Relaxed structures from a DFT study of CH3N(C)CH3 adsorbed on Cu(111)

They can include metastable forms and reference structures, such as a clean host or a free molecule. Learned potentials proposed many of the starting structures, and made any amorphous part.

A slab (C3Cu64H6N), relaxed in rev-vdW-DF2 with the first 32 atoms held:
74
Lattice="10.2041 0 0 -5.102 8.837 0 0 0 22.5" pbc="T T F"
Cu 1.276 0.736 6
Cu 3.826 0.736 6
Cu 6.378 0.736 6
Cu 8.929 0.736 6
Cu 0 2.946 6
Cu 2.551 2.946 6
Cu 5.102 2.946 6
Cu 7.653 2.946 6
Cu -1.276 5.155 6
Cu 1.275 5.155 6
Cu 3.826 5.155 6
Cu 6.378 5.155 6
Cu -2.551 7.364 6
Cu 0 7.364 6
Cu 2.551 7.364 6
Cu 5.102 7.364 6
Cu 0 0 8.083
Cu 2.551 0 8.083
Cu 5.102 0 8.083
Cu 7.653 0 8.083
Cu -1.276 2.209 8.083
Cu 1.275 2.209 8.083
Cu 3.826 2.209 8.083
Cu 6.378 2.209 8.083
Cu -2.551 4.418 8.083
Cu 0 4.418 8.083
Cu 2.551 4.418 8.083
Cu 5.102 4.418 8.083
Cu -3.827 6.628 8.083
Cu -1.276 6.628 8.083
Cu 1.276 6.628 8.083
Cu 3.826 6.628 8.083
Cu -1.302 3.7 10.149
Cu 6.345 3.7 10.148
Cu -0.028 5.905 10.149
Cu 5.075 5.91 10.148
Cu -3.856 8.115 10.148
Cu -1.307 8.12 10.148
Cu 3.804 8.113 10.137
Cu -0.037 1.502 10.167
Cu 2.514 1.495 10.153
Cu 5.07 1.492 10.157
Cu 7.626 1.488 10.152
Cu 1.237 3.704 10.152
Cu 3.789 3.702 10.153
Cu -2.561 5.897 10.174
Cu 2.507 5.909 10.167
Cu 1.249 8.116 10.152
Cu 1.242 0.741 12.213
Cu 8.879 0.73 12.207
Cu 3.782 0.762 12.221
Cu 6.332 0.763 12.222
Cu 7.585 2.948 12.199
Cu 2.518 2.965 12.216
Cu 5.058 2.972 12.221
Cu 3.805 5.182 12.213
Cu 6.345 5.177 12.217
Cu -2.586 7.381 12.218
Cu -0.036 7.421 12.199
Cu 2.532 7.411 12.207
Cu 5.071 7.382 12.22
Cu -0.084 2.891 12.274
Cu -1.302 5.17 12.291
Cu 1.281 5.255 12.274
C 0.141 4.337 13.52
N 0.053 4.388 14.839
H -1.101 2.644 14.948
H 0.999 6.253 14.948
C -0.575 3.325 15.626
C 0.665 5.46 15.627
H 0.196 2.765 16.181
H 1.531 5.067 16.185
H -1.283 3.766 16.345
H -0.07 5.859 16.342

A slab (C3Cu64H6N), relaxed in rev-vdW-DF2 with the first 32 atoms held:
74
Lattice="10.2041 0 0 -5.102 8.837 0 0 0 22.5" pbc="T T F"
Cu 1.276 0.736 6
Cu 3.826 0.736 6
Cu 6.378 0.736 6
Cu 8.929 0.736 6
Cu 0 2.946 6
Cu 2.551 2.946 6
Cu 5.102 2.946 6
Cu 7.653 2.946 6
Cu -1.276 5.155 6
Cu 1.275 5.155 6
Cu 3.826 5.155 6
Cu 6.378 5.155 6
Cu -2.551 7.364 6
Cu 0 7.364 6
Cu 2.551 7.364 6
Cu 5.102 7.364 6
Cu 0 0 8.083
Cu 2.551 0 8.083
Cu 5.102 0 8.083
Cu 7.653 0 8.083
Cu -1.276 2.209 8.083
Cu 1.275 2.209 8.083
Cu 3.826 2.209 8.083
Cu 6.378 2.209 8.083
Cu -2.551 4.418 8.083
Cu 0 4.418 8.083
Cu 2.551 4.418 8.083
Cu 5.102 4.418 8.083
Cu -3.827 6.628 8.083
Cu -1.276 6.628 8.083
Cu 1.276 6.628 8.083
Cu 3.826 6.628 8.083
Cu -0.032 1.492 10.149
Cu 5.08 1.485 10.137
Cu 7.624 1.487 10.148
Cu 2.518 5.909 10.148
Cu 5.076 5.909 10.148
Cu -3.855 8.114 10.149
Cu 1.249 8.119 10.148
Cu 2.524 1.488 10.152
Cu -1.312 3.704 10.153
Cu 1.243 3.701 10.157
Cu 3.8 3.697 10.152
Cu 6.341 3.711 10.166
Cu -2.589 5.913 10.152
Cu -0.038 5.912 10.153
Cu -1.319 8.118 10.166
Cu 3.817 8.106 10.175
Cu 1.24 0.793 12.2
Cu 3.808 0.783 12.206
Cu 6.347 0.754 12.22
Cu 8.894 0.753 12.218
Cu 5.052 2.938 12.206
Cu -0.045 2.971 12.221
Cu 2.505 2.972 12.222
Cu 7.619 2.95 12.213
Cu -1.309 5.174 12.215
Cu 1.231 5.181 12.221
Cu 3.759 5.157 12.199
Cu -0.021 7.391 12.213
Cu 2.519 7.386 12.218
Cu 6.293 5.1 12.272
Cu 5.077 7.378 12.294
Cu -2.544 7.465 12.274
C -3.682 6.545 13.519
N -3.758 6.586 14.839
H 5.255 4.868 14.949
H -2.809 8.449 14.957
C 5.831 5.512 15.622
C -3.115 7.639 15.628
H 6.614 4.914 16.117
H -2.226 7.234 16.14
H 5.172 5.945 16.39
H -3.821 8.018 16.384

A slab (C3Cu64H6N), relaxed in rev-vdW-DF2 with the first 32 atoms held:
74
Lattice="10.2041 0 0 -5.102 8.837 0 0 0 22.5" pbc="T T F"
Cu 1.276 0.736 6
Cu 3.826 0.736 6
Cu 6.378 0.736 6
Cu 8.929 0.736 6
Cu 0 2.946 6
Cu 2.551 2.946 6
Cu 5.102 2.946 6
Cu 7.653 2.946 6
Cu -1.276 5.155 6
Cu 1.275 5.155 6
Cu 3.826 5.155 6
Cu 6.378 5.155 6
Cu -2.551 7.364 6
Cu 0 7.364 6
Cu 2.551 7.364 6
Cu 5.102 7.364 6
Cu 0 0 8.083
Cu 2.551 0 8.083
Cu 5.102 0 8.083
Cu 7.653 0 8.083
Cu -1.276 2.209 8.083
Cu 1.275 2.209 8.083
Cu 3.826 2.209 8.083
Cu 6.378 2.209 8.083
Cu -2.551 4.418 8.083
Cu 0 4.418 8.083
Cu 2.551 4.418 8.083
Cu 5.102 4.418 8.083
Cu -3.827 6.628 8.083
Cu -1.276 6.628 8.083
Cu 1.276 6.628 8.083
Cu 3.826 6.628 8.083
Cu -0.029 1.488 10.145
Cu -1.3 3.696 10.144
Cu 1.248 3.7 10.145
Cu 3.792 3.704 10.149
Cu -3.862 8.119 10.149
Cu 1.241 8.121 10.129
Cu 2.53 1.485 10.152
Cu 5.086 1.483 10.167
Cu 7.618 1.495 10.155
Cu 6.347 3.701 10.154
Cu -2.583 5.908 10.154
Cu -0.036 5.91 10.155
Cu 2.512 5.927 10.168
Cu 5.068 5.911 10.155
Cu -1.292 8.109 10.167
Cu 3.776 8.117 10.168
Cu 1.244 0.755 12.215
Cu 3.783 0.762 12.223
Cu 8.923 0.781 12.203
Cu -0.033 2.964 12.215
Cu 2.519 2.964 12.215
Cu 5.059 2.986 12.215
Cu 7.623 2.998 12.206
Cu 1.234 5.137 12.203
Cu -1.336 5.154 12.206
Cu 3.783 5.185 12.219
Cu 6.328 5.184 12.227
Cu -2.607 7.381 12.215
Cu 5.054 7.387 12.219
Cu 6.393 0.835 12.274
Cu -0.077 7.301 12.274
Cu 2.493 7.397 12.295
C 1.033 8.241 13.527
N 1.105 8.198 14.846
H 7.357 1.108 14.962
H 0.189 6.319 14.957
C 6.807 0.44 15.634
C 0.482 7.131 15.631
H 6.015 1.01 16.149
H -0.413 7.52 16.146
H 7.488 0.013 16.387
H 1.195 6.761 16.383

A slab (C3Cu64H6N), relaxed in rev-vdW-DF2 with the first 32 atoms held:
74
Lattice="10.2041 0 0 -5.102 8.837 0 0 0 22.5" pbc="T T F"
Cu 1.276 0.736 6
Cu 3.826 0.736 6
Cu 6.378 0.736 6
Cu 8.929 0.736 6
Cu 0 2.946 6
Cu 2.551 2.946 6
Cu 5.102 2.946 6
Cu 7.653 2.946 6
Cu -1.276 5.155 6
Cu 1.275 5.155 6
Cu 3.826 5.155 6
Cu 6.378 5.155 6
Cu -2.551 7.364 6
Cu 0 7.364 6
Cu 2.551 7.364 6
Cu 5.102 7.364 6
Cu 0 0 8.083
Cu 2.551 0 8.083
Cu 5.102 0 8.083
Cu 7.653 0 8.083
Cu -1.276 2.209 8.083
Cu 1.275 2.209 8.083
Cu 3.826 2.209 8.083
Cu 6.378 2.209 8.083
Cu -2.551 4.418 8.083
Cu 0 4.418 8.083
Cu 2.551 4.418 8.083
Cu 5.102 4.418 8.083
Cu -3.827 6.628 8.083
Cu -1.276 6.628 8.083
Cu 1.276 6.628 8.083
Cu 3.826 6.628 8.083
Cu -0.035 1.491 10.149
Cu 5.068 1.492 10.129
Cu -1.304 3.697 10.145
Cu -2.575 5.905 10.144
Cu -0.027 5.909 10.145
Cu 2.517 5.912 10.149
Cu 2.535 1.481 10.168
Cu 7.603 1.488 10.167
Cu 1.254 3.694 10.152
Cu 3.811 3.692 10.168
Cu 6.343 3.703 10.156
Cu 5.072 5.91 10.154
Cu -3.858 8.117 10.154
Cu -1.311 8.12 10.155
Cu 1.237 8.135 10.166
Cu 3.794 8.12 10.155
Cu 1.221 0.753 12.215
Cu 8.882 0.759 12.219
Cu -0.031 2.964 12.215
Cu 2.508 2.971 12.223
Cu 7.648 2.99 12.202
Cu -1.308 5.173 12.215
Cu 1.244 5.173 12.215
Cu 3.784 5.194 12.215
Cu 6.348 5.207 12.206
Cu -0.04 7.346 12.202
Cu -2.61 7.364 12.206
Cu 2.509 7.393 12.218
Cu 5.053 7.392 12.227
Cu 3.752 0.674 12.277
Cu 6.323 0.767 12.29
Cu 5.117 3.043 12.277
C 4.87 1.608 13.528
N 4.961 1.554 14.846
H -1.051 8.507 14.949
H 6.081 3.319 14.961
C 4.374 0.465 15.631
C 5.571 2.624 15.637
H 3.504 0.839 16.197
H 4.791 3.165 16.198
H 5.121 0.076 16.34
H 6.291 2.193 16.35
